Relaxed structures from a DFT study of these cases:
- tetrakis(tert-butoxo)hafnium adsorbed on a full inhibitor layer of pyridine (bound by pyridine → C5H4N* + ½ H2; 4.7 per nm²) on bare W(110)
- the reaction Hf(OtBu)4 → C16H35HfO4* + H* (by C-H scission; Hf(OtBu)4 = tetrakis(tert-butoxo)hafnium) at a full inhibitor layer of pyridine (bound by pyridine → C5H4N* + ½ H2; 4.7 per nm²) on bare W(110)
- the reaction Hf(OtBu)4 → Hf(OtBu)3* + OtBu* (Hf(OtBu)4 = tetrakis(tert-butoxo)hafnium) at a full inhibitor layer of pyridine (bound by pyridine → C5H4N* + ½ H2; 4.7 per nm²) on bare W(110)
- the reaction [C5H4N]* + Hf(OtBu)4 → OtBu* + [C5H4N]Hf(OtBu)3* (Hf(OtBu)4 = tetrakis(tert-butoxo)hafnium) at a full inhibitor layer of pyridine (bound by pyridine → C5H4N* + ½ H2; 4.7 per nm²) on bare W(110)
- tetrakis(tert-butoxo)hafnium adsorbed on a full inhibitor layer of pyridine (bound by pyridine → C5H4N* + ½ H2; 4.7 per nm²), less one molecule per cell, on bare W(110)
- the reaction Hf(OtBu)4 → C16H35HfO4* + H* (by C-H scission; Hf(OtBu)4 = tetrakis(tert-butoxo)hafnium) at a full inhibitor layer of pyridine (bound by pyridine → C5H4N* + ½ H2; 4.7 per nm²), less one molecule per cell, on bare W(110)
- the reaction Hf(OtBu)4 → Hf(OtBu)3* + OtBu* (Hf(OtBu)4 = tetrakis(tert-butoxo)hafnium) at a full inhibitor layer of pyridine (bound by pyridine → C5H4N* + ½ H2; 4.7 per nm²), less one molecule per cell, on bare W(110)
- the reaction [C5H4N]* + Hf(OtBu)4 → OtBu* + [C5H4N]Hf(OtBu)3* (Hf(OtBu)4 = tetrakis(tert-butoxo)hafnium) at a full inhibitor layer of pyridine (bound by pyridine → C5H4N* + ½ H2; 4.7 per nm²), less one molecule per cell, on bare W(110)

They can include metastable forms and reference structures, such as a clean host or a free molecule. Learned potentials proposed many of the starting structures, and made any amorphous part.

A slab (C51H64HfN7O4W84), relaxed in r2SCAN+rVV10 with the first 42 atoms held:
211
Lattice="12.9382 0 0 -5.9863 11.47 0 0 0 32.5" pbc="T T F"
W 3.862 0.273 6
W 11.586 0.819 6
W 6.373 1.365 6
W 1.159 1.912 6
W 8.883 2.458 6
W 3.669 3.004 6
W -1.545 3.55 6
W 6.179 4.096 6
W 0.965 4.643 6
W 8.69 5.189 6
W 3.476 5.735 6
W -1.738 6.281 6
W 5.986 6.827 6
W 0.772 7.374 6
W 8.497 7.92 6
W 3.283 8.466 6
W -1.931 9.012 6
W 5.793 9.558 6
W 0.579 10.104 6
W -4.635 10.651 6
W 3.09 11.197 6
W 0 0 8.235
W 7.724 0.546 8.235
W 2.51 1.092 8.235
W 10.235 1.639 8.235
W 5.021 2.185 8.235
W -0.193 2.731 8.235
W 7.531 3.277 8.235
W 2.317 3.823 8.235
W 10.042 4.37 8.235
W 4.828 4.916 8.235
W -0.386 5.462 8.235
W 7.338 6.008 8.235
W 2.124 6.554 8.235
W -3.09 7.101 8.235
W 4.635 7.647 8.235
W -0.579 8.193 8.235
W 7.145 8.739 8.235
W 1.931 9.285 8.235
W -3.283 9.832 8.235
W 4.441 10.378 8.235
W -0.772 10.924 8.235
W 3.273 8.478 10.448
W 5.801 9.547 10.44
W -4.63 10.624 10.446
W 3.856 0.272 10.479
W 11.577 0.813 10.483
W 6.366 1.362 10.488
W 1.162 1.897 10.471
W 8.87 2.454 10.474
W 3.687 3.037 10.473
W -1.544 3.542 10.482
W 6.204 4.103 10.482
W 0.975 4.625 10.453
W 8.708 5.188 10.465
W 3.477 5.75 10.495
W -1.739 6.279 10.473
W 5.997 6.826 10.49
W 0.77 7.382 10.47
W 8.5 7.925 10.473
W -1.912 9.006 10.468
W 0.572 10.112 10.477
W 3.098 11.188 10.457
W 2.498 1.091 12.582
W 2.284 3.783 12.638
W -0.371 5.45 12.608
W 4.646 7.702 12.647
W 6.919 11.459 12.64
W 7.815 0.528 12.689
W 10.253 1.669 12.685
W 5.047 2.18 12.659
W -0.195 2.784 12.681
W 7.542 3.269 12.657
W 9.975 4.393 12.668
W 4.845 4.892 12.749
W 7.273 6.007 12.709
W 2.143 6.565 12.671
W -3.124 7.123 12.659
W -0.586 8.215 12.656
W 7.13 8.749 12.699
W 1.883 9.263 12.679
W -3.259 9.863 12.719
W 4.456 10.38 12.666
W -0.83 10.898 12.684
C -1.342 6.571 14.189
N 5.526 0.835 14.341
C 6.785 1.561 14.289
N -2.57 5.81 14.333
C -0.264 1.145 14.43
N 11.505 1.932 14.445
C 3.5 4.513 14.423
N 2.355 5.313 14.45
C 6.034 6.045 14.553
N 4.982 6.967 14.589
C 2.398 10.229 14.559
C -3.924 9.413 14.716
N 3.756 10.507 14.682
N 7.675 9.105 14.764
H 0.012 7.901 15.247
C -0.907 7.323 15.341
H 3.901 0.214 15.476
C 7.266 2.079 15.54
H 8.228 2.581 15.526
H 4.67 3.118 15.532
H 10.321 3.309 15.456
C 1.517 5.245 15.542
H 0.621 5.84 15.482
H 1.434 0.538 15.608
C 4.862 0.705 15.551
C 0.522 1.128 15.62
C 11.192 2.676 15.561
C 3.765 3.704 15.554
H 8.904 5.11 15.618
C 9.781 5.739 15.582
H 3.452 7.886 15.64
H 0.562 10.062 15.647
C 4.305 7.223 15.737
C 1.628 10.233 15.737
H 7.099 4.635 15.763
C 6.372 5.434 15.78
H 5.967 8.783 15.86
C 7.018 9.009 15.924
C -3.256 9.558 15.944
H -2.19 9.735 15.931
C 4.311 10.765 15.879
H 5.367 11.002 15.879
C -1.528 7.213 16.55
C 1.807 4.503 16.649
C 5.386 1.14 16.725
C 6.621 1.852 16.722
C -1.035 2.59 16.718
C 2.967 3.709 16.667
C -2.666 6.373 16.677
C 0.122 1.78 16.757
C 4.702 6.694 16.941
C 5.774 5.792 16.97
C 2.205 10.454 16.976
C 3.574 10.725 17.046
C 7.641 9.196 17.145
C -3.931 9.466 17.151
H -1.143 7.741 17.413
H 3.22 3.105 17.531
H 1.124 4.535 17.49
H 4.834 0.972 17.642
H -1.355 3.167 17.578
H -3.167 6.255 17.628
H 0.703 1.729 17.668
H 7.058 2.192 17.653
H 4.158 6.958 17.838
H 6.085 5.333 17.902
H 1.597 10.441 17.873
H 1.593 6.914 17.959
H 4.069 10.922 17.989
H 7.063 9.112 18.057
H -3.396 9.595 18.087
H 8.829 4.178 18.185
H 9.733 1.877 18.371
H 2.442 1.046 18.617
C 1.526 7.446 18.91
H 0.595 8.017 18.922
H 2.357 8.153 18.971
H 0.188 0.044 19.172
C 8.551 4.168 19.242
H 2.981 5.123 19.173
H 7.518 3.822 19.325
C 9.479 1.849 19.431
H 8.495 1.385 19.535
H 8.606 5.189 19.626
C 2.685 1.119 19.678
H 3.297 2.01 19.836
H 10.213 1.222 19.944
O 10.804 3.778 19.932
O 0.472 5.564 19.948
H 3.273 0.239 19.952
C 9.487 3.254 20.026
C 2.86 5.68 20.104
C 1.556 6.475 20.084
C 0.488 0.028 20.221
O 0.737 2.405 20.208
H 3.722 6.34 20.229
H -5.002 10.546 20.423
C 1.417 1.2 20.526
Hf -0.342 3.948 20.646
H 12.53 0.09 20.842
H 2.853 4.969 20.937
C 1.378 7.237 21.395
H 0.42 7.761 21.394
C 9.086 3.212 21.497
H 2.176 7.969 21.535
H 8.065 2.841 21.616
H 9.148 4.211 21.934
C 1.779 1.227 22.008
H 9.759 2.552 22.05
H 2.436 2.075 22.218
H 1.391 6.543 22.239
H 2.291 0.309 22.304
H 0.876 1.335 22.612
O -0.424 4.057 22.551
H -0.577 6.427 23.713
H -2.157 5.629 23.759
C -0.483 4.281 23.948
H 1.535 5.055 24.014
H 10.618 3.168 24.191
C -1.153 5.631 24.186
H 1.414 3.312 24.303
H -0.85 2.191 24.352
C 0.941 4.276 24.495
C -1.301 3.158 24.579
H -1.23 5.843 25.254
H 0.942 4.456 25.572
H -1.343 3.275 25.664

A slab (C51H64HfN7O4W84), relaxed in r2SCAN+rVV10 with the first 42 atoms held:
211
Lattice="12.9382 0 0 -5.9863 11.47 0 0 0 32.5" pbc="T T F"
W 3.862 0.273 6
W 11.586 0.819 6
W 6.373 1.365 6
W 1.159 1.912 6
W 8.883 2.458 6
W 3.669 3.004 6
W -1.545 3.55 6
W 6.179 4.096 6
W 0.965 4.643 6
W 8.69 5.189 6
W 3.476 5.735 6
W -1.738 6.281 6
W 5.986 6.827 6
W 0.772 7.374 6
W 8.497 7.92 6
W 3.283 8.466 6
W -1.931 9.012 6
W 5.793 9.558 6
W 0.579 10.104 6
W -4.635 10.651 6
W 3.09 11.197 6
W 0 0 8.235
W 7.724 0.546 8.235
W 2.51 1.092 8.235
W 10.235 1.639 8.235
W 5.021 2.185 8.235
W -0.193 2.731 8.235
W 7.531 3.277 8.235
W 2.317 3.823 8.235
W 10.042 4.37 8.235
W 4.828 4.916 8.235
W -0.386 5.462 8.235
W 7.338 6.008 8.235
W 2.124 6.554 8.235
W -3.09 7.101 8.235
W 4.635 7.647 8.235
W -0.579 8.193 8.235
W 7.145 8.739 8.235
W 1.931 9.285 8.235
W -3.283 9.832 8.235
W 4.441 10.378 8.235
W -0.772 10.924 8.235
W 3.273 8.478 10.447
W 5.801 9.548 10.44
W -4.63 10.625 10.447
W 3.856 0.273 10.479
W 11.577 0.813 10.483
W 6.366 1.363 10.488
W 1.161 1.897 10.471
W 8.87 2.455 10.474
W 3.686 3.038 10.473
W -1.544 3.542 10.482
W 6.204 4.103 10.483
W 0.977 4.624 10.45
W 8.709 5.187 10.465
W 3.478 5.75 10.495
W -1.74 6.279 10.471
W 5.997 6.826 10.49
W 0.77 7.381 10.469
W 8.5 7.925 10.472
W -1.912 9.007 10.468
W 0.572 10.112 10.477
W 3.097 11.189 10.458
W 2.497 1.092 12.583
W 2.283 3.782 12.636
W -0.37 5.448 12.604
W 4.648 7.703 12.645
W 6.919 11.46 12.642
W 7.817 0.526 12.689
W 10.253 1.669 12.685
W 5.046 2.181 12.659
W -0.196 2.784 12.683
W 7.541 3.267 12.658
W 9.974 4.393 12.671
W 7.272 6.006 12.708
W 2.143 6.566 12.671
W -3.123 7.122 12.657
W -0.586 8.215 12.656
W 7.131 8.748 12.699
W 1.883 9.26 12.677
W -3.259 9.864 12.72
W 4.456 10.38 12.667
W -0.83 10.9 12.685
W 4.842 4.892 12.751
C -1.339 6.559 14.184
N 5.537 0.843 14.34
C 6.793 1.574 14.286
N -2.574 5.811 14.335
C -0.27 1.144 14.434
N 11.503 1.936 14.446
C 3.497 4.51 14.427
N 2.357 5.32 14.456
C 6.033 6.038 14.552
N 4.982 6.962 14.585
C 2.401 10.229 14.558
C -3.929 9.421 14.717
N 3.758 10.506 14.685
N 7.673 9.101 14.763
H 0.023 7.898 15.221
C -0.903 7.332 15.322
H 3.921 0.213 15.483
C 7.284 2.082 15.536
H 8.245 2.585 15.52
H 4.649 3.095 15.528
H 10.325 3.322 15.453
H 0.637 5.87 15.498
H 1.423 0.531 15.615
C 4.883 0.703 15.554
C 0.513 1.122 15.627
C 11.191 2.682 15.561
C 3.753 3.693 15.554
H 8.888 5.15 15.627
C 1.524 5.262 15.552
C 9.771 5.77 15.581
H 3.45 7.884 15.629
H 0.564 10.041 15.645
C 4.301 7.219 15.73
C 1.63 10.214 15.735
H 7.087 4.622 15.767
C 6.363 5.424 15.78
H 5.967 8.761 15.855
C 7.017 8.995 15.922
C -3.263 9.57 15.945
H -2.2 9.756 15.934
C 4.313 10.751 15.884
H 5.368 10.989 15.886
C -1.531 7.252 16.529
C 5.414 1.131 16.727
C 6.649 1.843 16.722
C -1.043 2.589 16.722
C 2.954 3.701 16.667
C 1.806 4.512 16.656
C -2.678 6.425 16.665
C 0.112 1.774 16.763
C 4.689 6.687 16.934
C 5.758 5.78 16.968
C 2.208 10.415 16.977
C 7.636 9.182 17.144
C 3.577 10.689 17.051
C -3.939 9.468 17.151
H -1.147 7.796 17.383
H 3.198 3.087 17.527
H 1.127 4.549 17.499
H 4.869 0.957 17.647
H -1.358 3.167 17.583
H -3.19 6.334 17.613
H 0.689 1.719 17.678
H 7.094 2.172 17.653
H 4.141 6.952 17.828
H 6.059 5.315 17.9
H 1.601 10.383 17.875
H 4.072 10.869 17.996
H 9.081 4.081 18.142
H 1.563 6.902 18.083
H 7.059 9.088 18.055
H -3.406 9.598 18.088
H 2.472 0.925 18.511
H 9.854 1.741 18.478
H 3.067 5.122 19.143
C 1.51 7.389 19.059
H 0.554 7.91 19.134
H 2.31 8.131 19.119
H 7.683 3.839 19.207
C 8.737 4.125 19.178
H -5.748 11.402 19.153
H 8.495 1.375 19.55
C 9.514 1.769 19.514
H 8.825 5.155 19.53
C 2.765 0.971 19.562
H 3.394 1.851 19.712
H 3.356 0.08 19.788
O 10.918 3.636 20.015
H 10.159 1.117 20.108
C 9.571 3.195 20.052
O 0.585 5.42 20.052
C 2.969 5.628 20.105
O 0.859 2.264 20.202
H 3.808 6.319 20.222
C 1.635 6.367 20.184
C -5.402 11.363 20.187
H -4.911 10.401 20.351
C 1.54 1.048 20.469
Hf -0.221 3.785 20.709
H 6.669 11.425 20.849
H 3.031 4.88 20.901
C 9.088 3.245 21.499
C 1.488 7.056 21.539
H 8.045 2.929 21.576
H 0.515 7.547 21.604
H 2.268 7.806 21.685
C 1.97 1.047 21.933
H 9.174 4.262 21.889
H 2.64 1.888 22.127
H 9.697 2.585 22.119
H 2.49 0.121 22.188
H 1.558 6.32 22.343
H 1.097 1.148 22.58
O -0.275 3.822 22.617
H -2.029 5.303 23.905
H -0.464 6.131 23.888
C -0.329 3.98 24.023
H 1.67 4.797 24.117
H 10.8 2.816 24.22
H -0.647 1.866 24.334
H 1.594 3.039 24.313
C -1.023 5.304 24.327
C -1.118 2.812 24.606
C 1.099 3.979 24.56
H -1.097 5.466 25.404
H 1.105 4.102 25.645
H -1.16 2.878 25.695

A slab (C51H64HfN7O4W84), relaxed in r2SCAN+rVV10 with the first 42 atoms held:
211
Lattice="12.9382 0 0 -5.9863 11.47 0 0 0 32.5" pbc="T T F"
W 3.862 0.273 6
W 11.586 0.819 6
W 6.373 1.365 6
W 1.159 1.912 6
W 8.883 2.458 6
W 3.669 3.004 6
W -1.545 3.55 6
W 6.179 4.096 6
W 0.965 4.643 6
W 8.69 5.189 6
W 3.476 5.735 6
W -1.738 6.281 6
W 5.986 6.827 6
W 0.772 7.374 6
W 8.497 7.92 6
W 3.283 8.466 6
W -1.931 9.012 6
W 5.793 9.558 6
W 0.579 10.104 6
W -4.635 10.651 6
W 3.09 11.197 6
W 0 0 8.235
W 7.724 0.546 8.235
W 2.51 1.092 8.235
W 10.235 1.639 8.235
W 5.021 2.185 8.235
W -0.193 2.731 8.235
W 7.531 3.277 8.235
W 2.317 3.823 8.235
W 10.042 4.37 8.235
W 4.828 4.916 8.235
W -0.386 5.462 8.235
W 7.338 6.008 8.235
W 2.124 6.554 8.235
W -3.09 7.101 8.235
W 4.635 7.647 8.235
W -0.579 8.193 8.235
W 7.145 8.739 8.235
W 1.931 9.285 8.235
W -3.283 9.832 8.235
W 4.441 10.378 8.235
W -0.772 10.924 8.235
W 5.785 9.556 10.436
W 3.862 0.274 10.481
W 11.588 0.816 10.482
W 6.363 1.36 10.482
W 1.174 1.915 10.462
W 8.881 2.452 10.462
W 3.665 3.003 10.508
W -1.561 3.539 10.468
W 6.197 4.1 10.466
W 0.964 4.623 10.457
W 8.714 5.191 10.453
W 3.473 5.736 10.49
W -1.738 6.28 10.476
W 5.998 6.828 10.478
W 0.767 7.385 10.461
W 8.497 7.925 10.468
W 3.275 8.469 10.451
W -1.927 9.019 10.472
W 0.569 10.108 10.46
W -4.629 10.667 10.495
W 3.096 11.189 10.482
W 7.774 0.528 12.628
W 5.021 2.167 12.644
W 7.542 3.268 12.619
W 9.988 4.384 12.629
W -0.371 5.467 12.592
W 4.671 7.656 12.634
W -0.569 8.204 12.632
W 6.952 11.43 12.588
W -0.266 2.749 12.707
W 2.233 3.786 12.659
W 4.847 4.886 12.727
W 7.297 5.984 12.662
W 2.154 6.538 12.661
W -3.134 7.14 12.724
W 7.148 8.719 12.667
W 1.91 9.235 12.696
W -3.228 9.859 12.676
W 4.478 10.353 12.686
W -0.79 10.902 12.666
W 10.245 1.625 12.751
W 2.47 1.094 12.925
H 1.361 2.573 13.802
C 6.837 1.818 14.199
C -1.287 6.669 14.197
N 5.874 0.746 14.311
N -2.388 5.728 14.307
C 3.557 4.451 14.402
N 2.452 5.307 14.44
C 6.156 5.985 14.52
N 5.034 6.821 14.548
C 11.606 2.47 14.637
C -3.77 8.942 14.559
N 7.824 8.631 14.697
C 2.545 9.766 14.693
N 3.904 10.015 14.727
N 10.541 1.61 14.806
C 2.644 0.978 15.168
H -2.864 11.468 15.163
H 3.454 1.69 15.345
H 8.107 3.125 15.301
H 0.079 7.864 15.34
C 7.315 2.394 15.41
C -0.767 7.19 15.423
H -0.078 0.665 15.548
C 5.561 0.312 15.587
H 4.851 3.213 15.581
C 3.968 3.838 15.608
H 9.331 4.646 15.581
C 1.763 5.442 15.613
C 10.098 5.406 15.571
H 0.873 6.04 15.558
H 3.452 7.615 15.621
H -1.962 9.222 15.637
H -1.056 10.907 15.617
H -0.133 3.903 15.692
C 4.366 7.047 15.711
C -3.008 8.97 15.731
C -0.934 3.181 15.771
H 7.478 4.874 15.772
C 6.606 5.501 15.766
H 5.636 10.284 15.785
H -5.173 10.635 15.778
H 6.239 8.208 15.921
C 7.299 8.369 15.892
H 0.815 9.572 15.945
C 1.889 9.696 15.936
C 4.581 10.081 15.878
H 9.119 0.698 15.969
C 9.962 1.371 15.979
C 0.56 0.111 16.237
C 1.813 0.913 16.475
C 6.903 1.997 16.648
C -1.23 6.81 16.648
C 6.021 0.896 16.725
C -2.311 5.902 16.718
C 3.354 4.113 16.796
C 2.203 4.924 16.788
C 4.843 6.613 16.924
C -1.507 2.922 17.01
C 6.009 5.841 16.96
C -3.546 8.664 16.973
C 10.41 1.992 17.134
O 1.411 2.163 17.063
C 8.048 8.351 17.056
C 2.587 9.744 17.138
C 3.968 9.916 17.11
H 6.96 11.409 17.168
H -2.783 10.854 17.26
H 7.322 2.446 17.541
H -0.764 7.2 17.546
C 2.718 0.306 17.56
H 5.74 0.467 17.678
H 3.745 3.711 17.723
H 1.642 5.136 17.69
H -2.704 5.557 17.666
H 3.493 1.038 17.791
H 4.295 6.866 17.823
H -1.166 3.48 17.877
H 6.42 5.495 17.903
H -2.923 8.675 17.861
H 7.567 8.109 17.994
H 4.565 9.947 18.013
H 9.951 1.764 18.087
H 2.06 9.646 18.082
H 2.146 0.076 18.471
Hf 1.234 2.469 18.993
H 5.38 2.741 18.978
H 6.673 10.114 19.076
O 0.347 4.174 19.383
H -1.24 6.301 19.411
H 10.701 0.155 19.631
H 1.239 6.662 19.557
H 4.549 0.483 19.735
O 0.214 1.092 19.854
O 2.915 2.593 19.93
H 5.009 4.187 19.928
C 5.238 3.121 19.991
H -4.858 10.076 20.142
C 6.995 10.2 20.115
H -1.999 4.958 20.278
C -1.213 5.714 20.329
H 6.173 2.996 20.543
C 0.147 5.043 20.488
H 2.236 5.58 20.543
C 1.267 6.082 20.483
C 12.588 0.093 20.675
C 11.071 0.265 20.652
C 4.386 0.881 20.737
C 4.094 2.38 20.679
H 6.54 9.392 20.693
H 10.802 1.26 21.011
H 3.539 0.352 21.18
H -1.422 6.377 21.172
H 5.274 0.682 21.34
H 1.175 6.769 21.326
H 4.596 10.991 21.285
H -0.632 3.491 21.765
C 0.172 4.23 21.78
H 1.124 3.705 21.88
H 3.635 3.988 22.049
H 1.279 0.194 22.086
C 0.19 0.264 22.093
C 3.877 2.924 22.088
H -0.09 1.24 22.491
H 3.051 2.398 22.571
H 4.773 2.795 22.698
H 0.039 4.87 22.655
H 6.748 10.961 22.757

A slab (C51H64HfN7O4W84), relaxed in r2SCAN+rVV10 with the first 42 atoms held:
211
Lattice="12.9382 0 0 -5.9863 11.47 0 0 0 32.5" pbc="T T F"
W 3.862 0.273 6
W 11.586 0.819 6
W 6.373 1.365 6
W 1.159 1.912 6
W 8.883 2.458 6
W 3.669 3.004 6
W -1.545 3.55 6
W 6.179 4.096 6
W 0.965 4.643 6
W 8.69 5.189 6
W 3.476 5.735 6
W -1.738 6.281 6
W 5.986 6.827 6
W 0.772 7.374 6
W 8.497 7.92 6
W 3.283 8.466 6
W -1.931 9.012 6
W 5.793 9.558 6
W 0.579 10.104 6
W -4.635 10.651 6
W 3.09 11.197 6
W 0 0 8.235
W 7.724 0.546 8.235
W 2.51 1.092 8.235
W 10.235 1.639 8.235
W 5.021 2.185 8.235
W -0.193 2.731 8.235
W 7.531 3.277 8.235
W 2.317 3.823 8.235
W 10.042 4.37 8.235
W 4.828 4.916 8.235
W -0.386 5.462 8.235
W 7.338 6.008 8.235
W 2.124 6.554 8.235
W -3.09 7.101 8.235
W 4.635 7.647 8.235
W -0.579 8.193 8.235
W 7.145 8.739 8.235
W 1.931 9.285 8.235
W -3.283 9.832 8.235
W 4.441 10.378 8.235
W -0.772 10.924 8.235
W 8.715 5.189 10.449
W 5.785 9.557 10.435
W 3.86 0.273 10.479
W 11.589 0.818 10.484
W 6.363 1.361 10.483
W 1.175 1.915 10.454
W 8.877 2.451 10.453
W 3.663 3.002 10.512
W -1.56 3.538 10.469
W 6.196 4.101 10.465
W 0.962 4.623 10.467
W 3.474 5.736 10.49
W -1.736 6.279 10.48
W 5.997 6.829 10.475
W 0.767 7.384 10.464
W 8.497 7.924 10.471
W 3.274 8.471 10.454
W -1.928 9.016 10.47
W 0.569 10.108 10.461
W -4.628 10.669 10.494
W 3.093 11.191 10.478
W 7.771 0.537 12.636
W 5.02 2.178 12.64
W 7.544 3.263 12.617
W 9.995 4.373 12.611
W -0.381 5.46 12.606
W 4.675 7.658 12.634
W -0.569 8.197 12.635
W -0.787 10.902 12.647
W 6.951 11.445 12.587
W 10.22 1.611 12.728
W -0.247 2.75 12.73
W 2.242 3.787 12.665
W 4.845 4.899 12.733
W 7.302 5.986 12.655
W 2.151 6.541 12.656
W -3.139 7.144 12.725
W 7.138 8.727 12.662
W 1.921 9.224 12.719
W -3.231 9.861 12.673
W 4.471 10.365 12.689
W 2.499 1.093 12.927
H 1.39 2.554 13.809
C 6.766 1.894 14.208
C -1.297 6.71 14.207
N 5.998 0.677 14.271
N -2.318 5.681 14.275
C 3.553 4.489 14.412
N 2.442 5.335 14.436
C 6.21 6.034 14.528
N 5.057 6.824 14.555
C -3.785 8.941 14.555
C -1.16 2.516 14.713
N 7.8 8.676 14.692
C 2.596 9.703 14.733
N 3.933 10.054 14.742
N 10.621 1.775 14.787
H 3.347 0.033 15.146
C 2.825 0.993 15.176
H 3.616 1.728 15.347
H 7.799 3.336 15.393
H -0.004 7.916 15.405
C 5.761 0.129 15.52
C 7.179 2.454 15.453
H 9.509 4.425 15.497
C -2.744 5.263 15.523
H 0.843 6.06 15.525
C -0.81 7.194 15.46
H -0.753 10.656 15.49
H 0.101 0.724 15.649
H 4.875 3.316 15.626
C 3.981 3.924 15.634
C 1.747 5.488 15.6
H 3.48 7.616 15.633
H -1.978 9.174 15.64
C 4.4 7.056 15.721
C -3.027 8.941 15.728
H -5.017 10.669 15.742
H 7.655 5.102 15.799
C 6.707 5.612 15.782
H 5.658 10.496 15.755
H 9.113 0.887 15.859
C 9.995 1.506 15.932
C -0.718 3.086 15.907
H 0.169 3.701 15.898
H 6.193 8.338 15.91
C 7.259 8.453 15.885
C 4.626 10.204 15.874
H 0.932 9.347 16.044
C 1.986 9.577 15.994
C 0.752 0.115 16.274
C 2.028 0.882 16.507
C 6.171 0.686 16.686
C 6.888 1.904 16.666
C -2.277 5.767 16.692
C -1.263 6.752 16.667
C 3.367 4.23 16.816
C 2.197 5.011 16.79
C 4.891 6.641 16.936
C 6.092 5.927 16.973
C -3.577 8.652 16.97
C 10.453 2.013 17.138
O 1.66 2.119 17.147
C -1.367 2.831 17.111
C 8.006 8.404 17.051
C 4.055 10.015 17.124
C 2.701 9.712 17.181
H -2.534 10.806 17.202
H -5.751 11.361 17.213
C 2.953 0.232 17.552
H 5.965 0.164 17.61
H 7.26 2.353 17.579
H -2.648 5.356 17.622
H -0.835 7.142 17.584
H 1.629 5.222 17.688
H 3.725 0.961 17.81
H 3.779 3.873 17.754
H 4.342 6.889 17.836
H 6.537 5.634 17.918
H -2.956 8.642 17.859
H -1 3.289 18.024
H 7.513 8.189 17.99
H 4.661 10.129 18.013
H 9.934 1.77 18.057
H 2.202 9.58 18.137
H -3.596 11.425 18.456
H 5.656 3.33 18.969
Hf 1.579 2.423 19.077
H 6.8 10.147 19.133
H -1.26 5.93 19.373
H 5.283 0.911 19.549
O 0.622 4.081 19.456
H 1.136 6.677 19.497
H 11.037 0.401 19.706
O 3.298 2.633 19.929
O 0.628 1.028 19.981
C 5.474 3.598 20.011
H 5.044 4.603 20.035
H -4.735 9.928 20.183
C 7.137 10.167 20.17
H -1.816 4.548 20.327
C -1.151 5.415 20.327
H 6.43 3.615 20.54
C 0.294 4.964 20.516
H 2.278 5.813 20.538
C 1.245 6.157 20.452
C 5.083 1.187 20.585
C 11.396 0.422 20.736
C 4.51 2.601 20.651
H 6.601 9.397 20.729
C 12.883 0.079 20.769
H 4.366 0.473 20.998
H 6.015 1.115 21.15
H 11.233 1.426 21.136
H -1.461 6.091 21.127
H 1.044 6.867 21.258
H 4.828 11.182 21.328
C 0.44 4.232 21.848
H -0.242 3.379 21.878
H 1.461 3.862 21.968
C 4.225 2.989 22.099
H 3.822 4.003 22.145
C 0.493 0.15 22.191
H -4.421 11.414 22.186
H 3.493 2.304 22.533
H 0.336 1.146 22.609
H 5.135 2.952 22.701
H 0.21 4.889 22.689
H 6.953 10.89 22.838
